Relaxed structures: amorphous SiO2/HfO2 with an oxide layer of 50% Gd and 50% Sr

Each slab has the added oxide between SiO2 below and HfO2 above. Learned potentials melted, quenched and relaxed it. DFT then relaxed only its middle, for up to 12 steps.

A slab (Gd4Hf24O106Si24Sr4), relaxed in r2SCAN:
162
Lattice="10.5 0 0 0 10.5 0 0 0 30" pbc="T T F"
O 4.485 0.013 5.188
O 4.401 7.62 5.251
O 4.502 2.638 5.734
O 2.312 8.982 5.828
Si 3.951 9.093 5.787
O 3.802 5.15 5.93
Si 5.057 1.201 6.185
O 6.688 1.162 6.35
Si 4.222 6.594 6.531
O 2.048 3.235 6.562
Si 3.596 3.694 6.579
O 0.42 6.954 6.965
Si 1.615 8.083 7.037
O 8.996 0.065 7.237
O 10.227 4.294 7.188
O 5.656 6.439 7.274
O 4.698 9.013 7.251
O 2.917 7.122 7.446
O 8.428 6.353 7.463
Si 7.608 0.792 7.666
O 4.47 0.941 7.702
Si 0.862 3.185 7.663
Si 9.959 5.845 7.704
O 0.477 1.61 7.845
O 0.916 9.347 7.838
Si 10.395 0.1 8.099
O 4.059 3.789 8.126
Si 6.963 6.134 8.166
Si 5.059 10.08 8.398
O 8.03 2.126 8.537
O 6.933 4.547 8.456
O 6.671 10.283 8.565
O 1.39 3.783 9.089
O 10.237 5.787 9.318
Si 7.213 3.274 9.371
O 6.782 7.147 9.374
Si 4.383 3.452 9.725
O 9.921 10.455 9.661
O 5.816 2.58 9.796
O 4.508 9.679 9.829
Si 0.889 4.938 10.094
O 4.589 4.807 10.499
O 0.897 8.544 10.529
O 3.415 2.423 10.642
O 1.959 6.056 10.618
O 8.84 8.137 10.611
O 7.952 3.916 10.709
Si 7.303 7.713 10.749
Si 9.979 9.277 10.755
Si 1.937 7.553 11.227
O 3.379 8.198 11.331
O 6.438 8.958 11.279
O 0.417 4.132 11.403
Si 4.737 9.236 11.449
O 7.056 6.456 11.821
Si 7.592 4.873 12.01
O 4.422 0.3 12.065
Si 3.419 1.654 12.092
O 9.761 9.915 12.227
O 1.982 1.153 12.643
Sr 4.37 4.95 12.769
O 8.986 5.225 12.778
O 1.335 7.454 12.773
Si 10.26 4.229 12.861
Sr 6.723 1.684 13.028
O 6.595 4.095 12.953
O 4.932 8.596 13.059
O 4.155 2.548 13.267
O 9.864 2.862 13.538
Si 9.474 9.49 13.786
O 0.78 5.047 13.857
Sr 2.895 9.507 13.872
Si 1.511 6.483 14.048
Gd 6.646 7.833 14.028
O 8.84 8.034 14.002
O 8.441 0.141 14.341
O 3.067 6.296 14.368
Gd 0.718 1.391 14.485
O 0.42 9.67 14.526
O 6.244 1.47 15.403
O 6.789 6.042 15.377
O 2.571 1.036 15.472
O 0.998 7.09 15.459
Gd 4.249 2.341 15.698
Sr 9.248 6.039 15.72
O 6.367 9.184 15.734
O 4.45 4.663 15.825
O 3.27 8.564 16.069
Hf 7.594 0.342 16.315
Si 5.733 5.452 16.439
Hf 2.922 6.376 16.502
O 9.722 0.196 16.767
Gd 0.755 8.983 16.794
O 1.739 4.905 17.046
O 4.934 6.756 17.087
Hf 4.902 8.968 17.066
O 9.271 4.427 17.492
O 9.435 7.894 17.524
O 6.346 4.505 17.637
O 7.926 1.711 17.726
O 3.703 2.73 17.865
O 4.494 0.214 17.97
O 0.912 2.214 18.052
O 2.19 7.376 18.104
O 6.995 9.668 18.191
Hf 0.559 4.205 18.43
O 1.849 10.073 18.412
Hf 9.623 1.228 18.533
Hf 2.672 1.305 18.933
Hf 5.071 3.56 19.032
O 4.72 8.428 19.029
Hf 8.135 4.71 19.125
O 7.236 6.612 19.11
Hf 8.368 8.378 19.077
Hf 2.631 8.588 19.6
O 5.93 1.79 19.763
O 9.46 2.908 19.771
O 4.18 5.261 19.8
O 9.821 5.554 19.795
O 9.38 10.141 19.771
Hf 5.683 10.332 19.786
O 1.457 3.967 20.187
Hf 5.408 6.851 20.153
O 6.612 4.105 20.306
O 3.686 10.495 20.523
O 1.402 1.197 20.563
O 3.874 2.741 20.575
O 1.03 8.292 20.57
O 6.648 8.708 20.683
O 9.094 7.836 20.951
O 3.743 7.726 21.246
Hf 0.215 2.69 21.435
Hf 2.943 4.388 21.527
Hf 10.371 6.259 21.724
Hf 10.252 9.566 21.735
Hf 5.682 2.564 21.771
O 6.414 0.59 21.928
O 6.257 6.413 21.865
O 1.869 5.96 22.073
Hf 2.773 0.869 22.308
O 9.963 4.294 22.354
Hf 7.635 7.912 22.389
O 9.921 1.126 22.451
O 2.021 2.797 22.48
O 7.443 3.001 22.646
O 4.655 4.421 22.582
O 1.488 9.924 22.612
O 0.401 7.835 22.86
Hf 2.492 7.993 22.863
O 8.577 9.592 23.007
O 4.489 1.612 23.132
O 8.699 6.334 23.096
Hf 5.529 10.177 23.545
Hf 8.211 1.25 23.566
Hf 5.296 6.134 23.605
O 3.609 9.726 23.564
O 6.094 8.205 23.716
Hf 8.335 4.377 23.78
O 3.542 6.866 24.107
O 6.681 5.136 24.579
O 6.769 0.558 24.736
O 8.934 2.721 24.685

A slab (Gd4Hf24O106Si24Sr4), relaxed in r2SCAN:
162
Lattice="10.5 0 0 0 10.5 0 0 0 29" pbc="T T F"
O 0.985 2.749 5.21
O 1.237 5.369 5.336
O 4.037 5.784 5.407
O 2.121 0.061 5.583
O 10.129 0.573 5.584
O 2.299 7.861 5.561
O 9.185 4.072 5.792
Si 1.067 1.28 5.919
Si 0.334 4.105 5.907
O 6.572 4.59 5.895
Si 2.515 6.272 5.884
O 8.583 8.67 5.889
O 7.373 2.01 5.971
O 6.233 7.219 5.955
Si 5.492 5.781 6.221
Si 7.741 3.559 6.423
O 6.373 9.893 6.428
Si 1.964 9.177 6.458
Si 9.562 9.841 6.497
Si 7.108 8.425 6.588
Si 7.122 0.737 6.987
O 0.416 9.106 7.009
O 8.574 0.166 7.514
O 1.441 1.63 7.488
O 0.587 4.054 7.507
O 2.531 6.176 7.502
O 5.068 5.57 7.782
O 2.905 9.26 7.785
O 7.752 3.458 8.079
O 3.155 3.699 8.052
O 7.347 8.009 8.147
O 6.284 1.317 8.243
Si 1.657 3.068 8.224
Si 3.575 5.255 8.336
Si 6.88 2.55 9.137
Si 2.584 8.978 9.337
Si 6.735 8.238 9.634
O 1.572 3.026 9.847
O 5.294 7.518 9.844
O 1.438 8.094 9.828
O 6.503 9.817 9.778
O 5.793 3.488 9.864
O 3.441 5.668 9.872
O 3.593 9.771 10.238
O 7.592 1.704 10.337
O 7.773 7.79 10.798
Si 6.781 0.415 10.932
Si 4.454 6.55 10.856
Si 2.329 2.837 11.32
O 2.649 1.264 11.44
Si 5.396 3.905 11.396
O 5.297 0.872 11.466
O 5.503 5.514 11.505
Si 3.805 0.145 11.617
O 3.821 3.506 11.598
Sr 1.056 6.372 11.588
O 3.453 7.215 11.87
O 7.634 10.15 12.058
Si 8.039 8.573 12.223
O 1.337 3.498 12.394
O 6.362 3.309 12.531
O 9.658 8.436 12.467
O 10.427 0.579 12.813
O 3.792 9.909 13.01
O 9.015 3.03 13.151
O 7.077 7.94 13.335
Si 10.264 9.642 13.505
Si 7.616 3.562 13.692
Hf 0.28 2.264 13.832
O 1.456 6.407 13.887
Gd 3.063 7.919 14.003
O 1.171 9.208 14.137
O 7.664 5.111 14.174
Sr 4.877 1.664 14.255
O 2.219 1.84 14.475
O 9.017 9.64 14.572
Sr 2.441 4.429 14.841
O 5.128 6.857 14.775
Si 6.353 7.921 14.798
O 6.94 2.801 14.95
Sr 9.658 6.107 15.228
O 5.906 9.484 15.188
O 0.204 3.821 15.379
O 10.356 1.278 15.604
O 4.358 3.551 15.784
Gd 2.034 0.032 15.859
Gd 6.125 4.802 15.891
O 7.442 7.456 15.935
O 3.324 8.613 16.096
Hf 9.058 10.445 16.365
O 4.417 0.756 16.619
Si 5.71 10.254 16.664
O 7.051 0.668 16.847
O 0.187 9.319 16.81
Hf 0.262 2.959 17.187
O 2.155 3.819 17.34
O 8.714 4.044 17.351
O 1.798 1.386 17.627
Hf 3.791 2.672 17.734
O 5.688 6.293 17.713
O 2.027 6.753 17.677
O 9.333 1.469 17.837
O 5.8 3.391 17.795
O 9.28 6.802 17.795
O 5.638 9.012 17.755
Hf 3.799 7.797 17.857
Hf 7.354 7.713 17.982
Hf 7.552 2.626 18.21
O 8.436 9.386 18.207
Hf 0.542 8.018 18.322
O 2.596 9.137 18.621
O 0.126 4.065 18.974
O 3.973 4.058 19.263
Gd 2.073 5.153 19.281
Hf 9.142 5.324 19.304
Hf 2.032 0.391 19.429
Hf 5.593 5.163 19.436
Hf 9.265 0.27 19.52
O 3.661 1.497 19.558
O 7.444 4.19 19.599
O 0.317 9.457 19.641
O 4.028 6.713 19.72
O 7.604 1.454 19.825
O 7.385 6.781 19.751
O 0.368 1.479 19.928
O 0.288 6.644 19.861
O 2.13 0.276 21.501
O 5.639 0.279 21.498
O 9.14 0.279 21.494
O 2.128 5.528 21.503
O 5.637 5.533 21.498
O 9.134 5.532 21.505
O 2.133 2.8 21.701
O 5.635 2.804 21.691
O 9.134 2.807 21.692
O 2.143 8.053 21.698
O 5.642 8.056 21.689
O 9.145 8.054 21.697
Hf 0.381 1.686 21.984
Hf 3.885 1.688 21.986
Hf 7.387 1.688 21.98
Hf 0.391 6.937 21.991
Hf 3.892 6.939 21.984
Hf 7.391 6.939 21.985
Hf 2.133 4.271 23.086
Hf 5.636 4.273 23.08
Hf 9.134 4.272 23.086
Hf 2.143 9.522 23.086
Hf 5.644 9.521 23.081
Hf 9.145 9.524 23.082
O 7.396 0.313 23.449
O 0.386 0.311 23.455
O 3.888 0.313 23.454
O 0.38 3.12 23.513
O 3.888 3.124 23.511
O 7.383 3.122 23.509
O 0.386 5.561 23.463
O 3.884 5.563 23.452
O 7.383 5.565 23.458
O 0.396 8.369 23.518
O 3.898 8.372 23.512
O 7.391 8.372 23.51

A slab (Gd4Hf24O106Si24Sr4), relaxed in r2SCAN:
162
Lattice="10.5 0 0 0 10.5 0 0 0 29" pbc="T T F"
O 5.09 1.649 5.15
O 3.092 10.142 5.132
O 2.459 2.173 5.165
O 7.808 2.2 5.415
O 2.63 7.328 5.439
Si 3.602 1.123 5.635
O 10.441 2.784 5.73
O 6.095 4.151 5.676
O 2.141 4.635 5.823
O 9.418 0.23 5.893
Si 6.279 2.517 5.867
O 0.182 6.115 5.885
Si 3.26 8.761 5.982
Si 1.507 3.139 6.062
Si 9.194 1.832 6.191
Si 1.749 6.162 6.215
O 4.846 8.746 6.206
O 8.343 5.433 6.322
O 9.32 8.074 6.449
O 6.265 6.781 6.622
Si 6.777 5.261 6.667
O 7.219 9.412 6.745
Si 9.443 6.507 6.821
Si 8.832 9.543 6.846
Si 6.088 8.315 7.112
O 3.617 1.126 7.266
O 6.202 2.205 7.465
O 2.619 8.9 7.46
O 1.699 2.822 7.657
O 8.988 1.961 7.816
O 1.749 6.509 7.823
O 6.53 4.688 8.166
Si 3.077 2.262 8.293
O 9.324 9.931 8.344
O 4.138 3.494 8.393
Si 5.746 3.326 8.543
O 9.465 6.393 8.453
Si 2.61 7.685 8.535
O 5.972 8.357 8.745
O 3.969 6.852 8.848
Si 9.444 0.942 9.04
O 0.456 1.103 9.586
O 2.941 1.657 9.768
Si 5 7.674 9.814
O 1.779 8.161 9.878
O 6.029 2.97 10.067
Sr 9.678 7.884 10.052
O 8.61 0.885 10.441
O 4.119 8.872 10.491
Si 1.667 1.274 10.665
O 5.585 6.725 11.003
Si 2.619 8.861 11.135
O 5.819 0.645 11.25
O 7.004 8.774 11.318
O 8.312 6.452 11.352
O 1.986 10.334 11.375
Si 5.978 2.237 11.479
O 1.447 2.337 11.828
Si 7.001 7.203 11.784
Si 8.45 1.214 12.057
O 7.493 2.535 12.102
Si 6.264 9.933 12.255
O 4.849 2.678 12.521
O 2.517 8.086 12.506
O 7.665 0.063 12.918
O 9.805 1.422 12.864
Sr 8.628 4.902 13.213
O 5.094 9.395 13.173
Si 0.64 2.413 13.281
O 3.826 4.931 13.358
Gd 4.273 6.99 13.437
O 6.688 7.065 13.359
O 0.129 3.858 13.615
Si 4.812 3.757 13.758
O 6.362 4.309 13.981
Sr 2.738 10.148 14.267
O 1.305 1.548 14.453
O 9.17 6.964 14.572
O 4.629 3.077 15.242
O 2.803 7.194 15.314
Hf 7.418 7.398 15.349
Sr 9.589 0.493 15.542
O 5.324 7.313 15.458
Gd 0.451 7.247 15.822
O 0.851 9.269 15.824
Hf 6.42 3.771 15.975
O 7.852 9.154 16.123
O 7.712 2.387 16.217
Si 4.016 7.813 16.236
O 7.394 5.574 16.257
O 3.843 9.417 16.327
O 3.861 7.241 17.769
O 9.101 7.337 17.75
O 8.985 0.574 17.932
O 1.133 0.707 17.926
Gd 2.345 2.547 17.936
Gd 2.228 9.35 17.919
O 6.324 3.896 18.001
O 3.734 4.303 17.994
O 1.094 4.352 17.99
O 1.219 7.341 17.992
O 6.467 0.506 18.102
O 8.846 4.035 18.148
O 6.546 7.577 18.078
Hf 7.732 9.334 18.164
Hf 7.812 5.795 18.346
Hf 7.795 2.227 18.353
Hf 2.518 5.787 18.545
O 4.035 2.095 19.289
O 4.043 9.379 19.34
Hf 10.383 0.557 19.518
Hf 5.04 4.019 19.548
Hf 10.322 7.543 19.533
Hf 5.146 7.601 19.537
Hf 5.198 0.5 19.622
Hf 10.307 4.049 19.576
O 9.193 9.24 19.584
O 9.226 2.242 19.811
O 9.207 5.857 19.845
O 1.228 2.411 19.947
O 6.464 5.729 19.929
O 3.96 5.889 19.939
O 6.483 2.333 20.028
O 1.163 9.299 19.97
O 6.5 9.256 20.033
O 1.218 5.815 20.078
O 0.073 0.565 21.649
O 0.068 4.06 21.65
O 5.322 0.56 21.661
O 5.318 4.054 21.663
O 0.07 7.562 21.651
O 5.319 7.551 21.662
O 2.602 0.559 21.845
O 2.598 4.064 21.847
O 2.599 7.562 21.847
O 7.85 0.557 21.855
O 7.845 4.055 21.863
O 7.848 7.557 21.858
Hf 1.484 2.311 22.128
Hf 6.733 2.305 22.149
Hf 1.483 5.812 22.131
Hf 6.733 5.806 22.149
Hf 1.485 9.312 22.131
Hf 6.737 9.307 22.145
Hf 4.068 0.558 23.242
Hf 9.326 0.558 23.24
Hf 4.067 4.059 23.243
Hf 9.325 4.056 23.241
Hf 4.067 7.558 23.243
Hf 9.323 7.558 23.241
O 0.121 2.311 23.607
O 5.363 2.305 23.622
O 0.119 5.809 23.608
O 5.364 5.803 23.622
O 0.119 9.313 23.606
O 5.363 9.307 23.612
O 2.921 2.31 23.658
O 8.178 2.305 23.675
O 2.921 5.812 23.663
O 8.179 5.809 23.671
O 2.92 9.31 23.665
O 8.177 9.309 23.671

A slab (Gd4Hf24O106Si24Sr4), relaxed in r2SCAN:
162
Lattice="10.5 0 0 0 10.5 0 0 0 29" pbc="T T F"
O 4.387 8.602 5.106
O 2.157 7.042 5.246
O 7.006 9.18 5.271
O 1.742 9.541 5.324
O 4.971 0.527 5.516
O 9.665 8.575 5.533
Si 2.89 8.423 5.681
Si 5.517 9.542 5.822
O 10.315 5.756 5.925
O 5.868 2.868 5.96
O 2.182 4.626 5.985
O 7.888 6.806 6.029
O 10.125 0.453 6.053
O 8.047 4.34 6.13
Si 8.16 8.385 6.104
Si 0.329 9.527 6.143
Si 1.388 6 6.223
O 3.144 2.26 6.269
Si 4.702 1.822 6.427
O 0.4 2.81 6.444
Si 8.85 5.644 6.594
Si 1.938 3.24 6.748
Si 7.188 3.207 6.852
Si 9.874 1.693 7.025
O 8.286 2.009 7.008
O 3.113 8.473 7.298
O 5.635 9.435 7.436
O 8.072 8.752 7.699
O 0.643 9.047 7.681
O 1.496 6.551 7.754
O 4.987 1.571 8.02
O 8.966 5.626 8.217
Si 1.843 8.073 8.222
O 1.97 3.516 8.333
O 6.578 3.609 8.322
O 10.328 1.296 8.51
Si 6.776 9.222 8.563
O 6.577 7.529 8.984
Si 7.832 6.431 9.329
Si 4.789 1.776 9.65
O 2.246 8.146 9.777
O 6.969 10.1 9.843
Si 2.214 3.518 9.925
Si 7.08 3.683 9.863
Si 0.225 1.202 10.098
O 3.386 2.378 10.111
O 6.825 5.332 10.065
Sr 4.433 6.572 10.073
O 1.45 0.057 10.27
O 5.887 2.7 10.45
O 8.482 3.313 10.4
O 8.723 7.216 10.39
O 4.69 0.364 10.475
O 2.745 4.89 10.496
O 0.979 2.63 10.591
Si 1.578 9.099 11.008
O 9.646 0.703 11.104
Si 5.902 9.956 11.109
O 0.242 8.315 11.432
O 5.395 8.488 11.44
Si 9.373 7.582 11.828
O 6.633 0.291 12.299
O 2.533 9.238 12.263
Sr 8.46 2.103 12.435
Sr 2.721 1.231 12.474
O 9.471 6.253 12.725
O 8.467 8.591 12.751
Sr 4.251 8.221 13.622
O 4.487 0.273 13.776
Si 6.061 0.317 13.867
O 7.637 4.026 13.961
O 0.023 1.855 14.18
O 2.349 3.295 14.336
Si 8.162 8.781 14.334
Hf 8.861 5.463 14.438
O 6.817 1.56 14.526
O 6.613 9.341 14.46
Si 0.831 3.13 14.848
O 0.029 4.518 14.773
O 9.124 9.89 15.011
O 8.343 7.382 15.158
O 4.672 6.07 15.556
Hf 7.081 3.22 15.738
O 3.726 8.873 15.805
Hf 10.114 0.789 15.894
Gd 3.434 4.405 15.978
O 1.405 7.549 16.212
O 5.117 2.934 16.275
O 7.952 5.009 16.306
O 1.417 10.332 16.287
O 0.826 2.597 16.413
Si 2.232 8.928 16.37
O 8.501 1.992 16.52
Gd 4.666 7.358 17.26
Gd 8.486 6.85 17.549
O 10.401 5.536 17.921
O 2.966 5.865 17.868
O 6.682 8.121 17.941
O 9.988 0.684 18.04
O 2.701 8.617 17.99
O 6.792 3.201 18.125
O 3.251 3.304 18.056
O 10.14 8.297 18.108
Hf 4.971 2.111 18.17
Gd 1.627 1.698 18.275
Hf 1.253 6.999 18.269
O 6.385 0.614 18.453
Hf 8.192 1.63 18.543
O 3.639 0.664 18.594
O 5.071 5.573 19.347
Hf 3.211 4.658 19.548
O 8.299 5.528 19.471
Hf 6.766 9.31 19.545
Hf 10.099 9.611 19.602
Hf 6.67 4.477 19.687
Hf 10.216 4.589 19.681
Hf 2.996 9.607 19.699
O 1.32 0.207 19.854
O 8.368 0.168 19.885
O 1.212 3.135 19.926
O 1.444 5.655 19.939
O 4.937 3.026 20.041
O 8.59 3.005 20
O 4.854 8.654 20.013
O 1.39 8.218 20.086
O 8.394 8.231 20.12
O 3.143 4.203 21.719
O 6.644 4.199 21.719
O 10.142 4.202 21.718
O 3.149 9.448 21.715
O 6.644 9.452 21.717
O 10.15 9.453 21.714
O 3.146 1.675 21.905
O 6.641 1.674 21.91
O 10.143 1.677 21.912
O 3.143 6.923 21.915
O 6.648 6.921 21.907
O 10.14 6.926 21.913
Hf 1.394 2.792 22.198
Hf 4.892 2.794 22.2
Hf 8.392 2.792 22.2
Hf 1.393 8.039 22.198
Hf 4.896 8.04 22.199
Hf 8.393 8.042 22.198
Hf 3.146 0.204 23.296
Hf 6.642 0.206 23.301
Hf 10.145 0.204 23.298
Hf 3.14 5.454 23.305
Hf 6.644 5.456 23.302
Hf 10.139 5.454 23.303
O 1.397 1.35 23.721
O 4.891 1.355 23.728
O 8.391 1.355 23.727
O 1.391 4.158 23.674
O 4.89 4.162 23.675
O 8.391 4.162 23.674
O 1.387 6.601 23.727
O 4.896 6.603 23.726
O 8.389 6.606 23.733
O 1.398 9.408 23.669
O 4.897 9.411 23.671
O 8.397 9.415 23.666

A slab (Gd4Hf24O106Si24Sr4), relaxed in r2SCAN:
162
Lattice="10.5 0 0 0 10.5 0 0 0 29" pbc="T T F"
O 2.104 0.169 5.418
O 1.002 2.716 5.356
O 2.278 7.878 5.377
O 9.487 4.816 5.473
O 1.642 5.239 5.484
O 3.65 2.209 5.621
O 10.461 9.365 5.68
Si 0.465 4.179 5.898
Si 2.14 1.703 5.97
Si 1.547 9.244 5.959
O 7.857 9.764 6.026
O 6.905 5.936 6.121
O 4.192 6.049 6.063
Si 2.596 6.413 6.082
O 9.032 7.354 6.064
O 5.622 3.816 6.22
Si 8.516 5.862 6.334
O 6.033 1.217 6.393
Si 9.152 8.893 6.492
Si 4.952 2.414 6.568
Si 5.515 5.344 6.736
Si 6.982 0.121 7.095
O 0.287 3.91 7.488
O 2.01 1.713 7.606
O 2.138 6.531 7.637
O 1.738 9.137 7.563
O 8.753 5.523 7.898
O 6.092 9.52 7.925
O 8.085 0.843 8.078
O 4.447 2.524 8.119
O 9.304 9.105 8.127
O 5.449 5.414 8.371
O 3.814 0.083 8.486
Si 2.284 7.912 8.46
Si 3.244 1.565 8.649
Si 9.769 4.477 8.588
O 3.886 8.082 8.708
Si 4.805 9.402 8.896
Si 9.108 10.453 9.109
O 9.017 3.263 9.296
O 0.158 0.489 9.389
O 0.043 5.405 9.681
O 1.42 7.678 9.804
O 2.358 1.916 9.999
Si 5.719 5.533 9.963
Sr 8.427 7.489 10.046
O 7.163 4.817 10.189
O 8.429 9.803 10.368
Si 7.967 3.462 10.515
O 4.948 9.494 10.532
Si 1.207 0.843 10.621
O 7.005 2.187 10.623
O 6.003 6.992 10.587
O 4.536 4.772 10.744
Si 0.878 6.396 10.698
O 2.433 10.352 11.188
O 2.164 5.697 11.353
O 10.25 6.972 11.692
Si 4.014 10.289 11.668
O 0.12 1.053 11.823
O 8.777 3.759 11.852
O 5.087 1.018 11.975
Si 3.507 5.016 11.975
Si 6.641 1.679 12.139
O 7.888 0.687 12.585
Gd 5.409 7.807 12.639
O 3.228 3.576 12.66
O 0.68 3.689 12.694
Si 9.481 0.783 13.018
O 3.99 9.411 13.007
O 4.126 6.032 13.09
O 6.462 2.859 13.187
Si 9.646 3.675 13.208
Si 1.938 3.226 13.637
O 7.345 7.935 13.628
Gd 9.812 7.667 13.801
O 9.51 2.18 13.916
O 9.978 10.009 13.896
O 2.034 1.667 14.028
O 9.231 4.793 14.269
Sr 4.628 1.664 14.385
Sr 6.705 4.958 14.588
O 1.336 7.837 14.612
O 1.917 4.263 14.877
Gd 1.665 10.133 15.181
Gd 2.755 6.31 15.312
O 5.986 10.14 15.424
O 4.955 3.688 15.533
O 5.384 7.117 15.484
Hf 6.951 8.468 15.587
O 8.821 7.278 15.795
O 3.459 0.381 16.026
Sr 10.398 3.482 16.415
O 1.107 5.785 17.005
O 3.218 8.145 16.985
O 0.93 1.198 17.054
O 8.275 9.456 17.085
Hf 4.881 10.437 17.224
O 5.881 1.708 17.335
O 6.241 5.385 17.345
O 0.526 8.85 17.307
Hf 5.032 3.647 17.409
O 3.622 5.249 17.411
Hf 9.985 6.941 17.4
O 5.912 8.638 17.494
O 8.831 1.863 17.626
O 9.088 5.062 17.74
Hf 4.774 6.946 17.711
Hf 9.838 0.08 17.823
O 3.524 2.778 18.347
Hf 2.136 8.672 18.707
O 3.27 10.383 18.654
Hf 2.042 1.623 18.765
Hf 7.294 1.619 18.825
Hf 2.055 5.356 18.777
O 8.589 7.255 18.839
Hf 7.531 5.434 18.854
Hf 7.391 8.871 18.896
O 1.066 3.526 19.177
O 6.495 3.531 19.185
O 3.341 7.019 19.202
O 0.786 6.956 19.253
O 6.114 6.99 19.343
O 0.774 10.462 19.344
O 6.03 10.497 19.253
O 8.581 10.481 19.383
O 7.271 1.746 20.93
O 2.024 1.75 20.942
O 2.027 5.248 20.948
O 7.274 5.253 20.932
O 2.024 8.743 20.942
O 7.272 8.745 20.936
O 4.744 1.739 21.13
O 9.999 1.749 21.131
O 4.749 5.242 21.139
O 10 5.245 21.136
O 4.747 8.739 21.136
O 9.999 8.747 21.13
Hf 0.617 3.497 21.43
Hf 5.86 3.491 21.414
Hf 0.618 6.996 21.427
Hf 5.866 6.992 21.424
Hf 0.615 10.496 21.421
Hf 5.861 10.491 21.419
Hf 3.28 1.738 22.527
Hf 8.527 1.746 22.515
Hf 3.283 5.239 22.532
Hf 8.527 5.245 22.519
Hf 3.28 8.738 22.527
Hf 8.53 8.746 22.518
O 7.236 0.002 22.888
O 1.988 3.49 22.905
O 4.431 3.485 22.949
O 7.235 3.498 22.881
O 1.988 6.998 22.904
O 7.237 6.997 22.898
O 9.677 6.998 22.945
O 1.988 10.495 22.893
O 9.677 10.496 22.944
O 9.675 3.494 22.951
O 4.431 6.987 22.954
O 4.431 10.488 22.952

A slab (Gd4Hf24O106Si24Sr4), relaxed in r2SCAN:
162
Lattice="10.5 0 0 0 10.5 0 0 0 29" pbc="T T F"
O 3.56 4.599 5.291
O 1.228 3.155 5.494
O 6.222 5.467 5.545
O 5.62 2.829 5.618
O 1.014 5.761 5.644
O 0.452 0.403 5.889
Si 5.069 4.354 5.938
Si 2.032 4.522 5.943
O 6.392 0.08 6.002
O 8.871 6.285 5.959
O 6.923 8.059 6.067
O 0.21 8.219 6.149
Si 7.275 6.494 6.3
Si 10.4 6.647 6.445
Si 0.953 1.858 6.455
Si 6.131 1.59 6.57
Si 10.399 9.663 6.822
Si 7.186 9.444 6.881
O 8.786 9.761 6.992
O 2.431 1.623 7.065
O 7.603 1.926 7.129
O 10.278 2.245 7.509
O 4.848 4.446 7.545
O 2.263 4.556 7.555
O 5.017 1.381 7.723
O 8.531 4.134 7.885
O 7.056 6.276 7.892
Si 8.781 2.547 8.017
O 0.083 6.417 8.056
Si 3.51 1.493 8.257
O 0.661 9.747 8.267
O 6.623 9.384 8.416
Si 3.548 4.322 8.514
Si 7.683 5.137 8.823
O 3.064 0.186 9.066
O 3.448 2.837 9.161
Si 1.681 9.914 9.491
O 8.635 2.231 9.609
O 6.711 4.002 9.562
O 3.633 5.439 9.644
Si 10.303 6.051 9.622
O 8.692 5.872 9.866
Si 6.869 9.889 9.984
O 6.432 1.094 10.092
O 0.571 4.705 10.064
O 2.338 8.57 10.094
Si 7.186 2.566 10.272
O 8.364 9.616 10.389
O 0.77 0.151 10.606
O 0.287 7.226 10.663
O 5.796 9.25 11.076
Si 3.521 5.216 11.245
Si 1.739 7.737 11.348
O 0.349 2.565 11.536
O 2.557 3.972 11.593
Si 0.909 4.08 11.567
Sr 4.477 1.087 11.715
O 6.977 2.981 11.834
O 4.982 4.811 11.761
O 2.814 6.578 11.789
Si 0.839 1.091 11.941
Gd 9.366 8.832 12.199
O 2.303 1.007 12.539
O 1.327 8.544 12.649
Si 5.885 3.862 12.73
O 0.404 4.991 12.743
Si 5.845 8.899 12.785
O 10.229 0.456 13.001
O 7.37 9.153 13.198
O 5.531 7.349 13.309
O 4.62 9.83 13.296
O 5.062 2.791 13.564
O 6.639 4.929 13.69
O 9.405 7.319 13.706
Sr 9.056 4.972 14.306
Sr 1.53 6.612 14.335
Si 5.85 6.242 14.477
Gd 2.704 0.131 14.584
Si 9.846 0.989 14.58
O 9.939 2.607 14.589
O 8.54 0.199 14.99
O 2.506 2.422 14.973
O 4.468 5.621 15.063
O 7.034 6.611 15.538
Gd 8.709 8.36 15.502
O 0.614 0.585 15.559
Gd 4.369 3.368 15.724
O 0.546 4.87 15.827
Hf 0.954 2.957 16.047
O 4.195 0.233 16.06
O 0.169 7.528 16.054
Sr 7.331 0.817 17.118
O 2.758 4.147 17.151
O 9.631 2.165 17.332
O 5.546 4.593 17.433
O 8.83 4.774 17.359
O 5.196 2.058 17.485
Hf 0.037 6.13 17.452
O 9.232 9.82 17.456
O 1.896 1.865 17.633
O 2.106 6.834 17.638
O 5.414 7.142 17.638
O 8.697 7.266 17.571
O 1.952 9.82 17.595
Hf 7.171 5.883 17.843
Hf 3.603 0.636 17.873
Hf 3.827 5.819 17.932
Hf 0.274 0.467 17.984
O 0.451 4.378 18.783
O 7.073 9.579 18.837
Hf 9.098 3.319 18.962
Hf 1.952 8.36 19.039
Hf 5.627 3.242 19.094
Hf 2.137 3.319 19.116
Hf 8.923 8.605 19.08
O 3.961 9.607 19.054
Hf 5.545 8.406 19.168
O 7.283 4.47 19.294
O 7.347 1.999 19.368
O 3.825 4.472 19.428
O 0.183 7.137 19.368
O 0.25 9.615 19.476
O 0.226 1.887 19.586
O 3.731 1.891 19.556
O 3.713 7.125 19.576
O 7.233 7.107 19.578
O 2.004 3.033 21.183
O 5.507 3.037 21.18
O 8.998 3.04 21.184
O 2.02 8.283 21.176
O 5.513 8.286 21.176
O 9.006 8.287 21.183
O 2.009 0.507 21.372
O 5.513 0.511 21.371
O 9.011 0.51 21.374
O 2.012 5.755 21.376
O 5.513 5.758 21.378
O 9.012 5.761 21.386
Hf 0.26 1.623 21.665
Hf 3.761 1.625 21.661
Hf 7.26 1.629 21.663
Hf 0.265 6.871 21.666
Hf 3.764 6.874 21.662
Hf 7.261 6.877 21.668
Hf 2.01 4.287 22.768
Hf 5.509 4.287 22.768
Hf 9.008 4.288 22.773
Hf 2.015 9.536 22.761
Hf 5.513 9.539 22.76
Hf 9.012 9.54 22.766
O 0.254 2.991 23.139
O 3.759 2.994 23.135
O 7.253 2.995 23.141
O 0.269 8.242 23.133
O 3.768 8.244 23.134
O 7.258 8.246 23.14
O 0.262 0.183 23.191
O 3.762 0.187 23.186
O 7.264 0.189 23.188
O 0.264 5.433 23.198
O 3.758 5.437 23.194
O 7.259 5.438 23.198
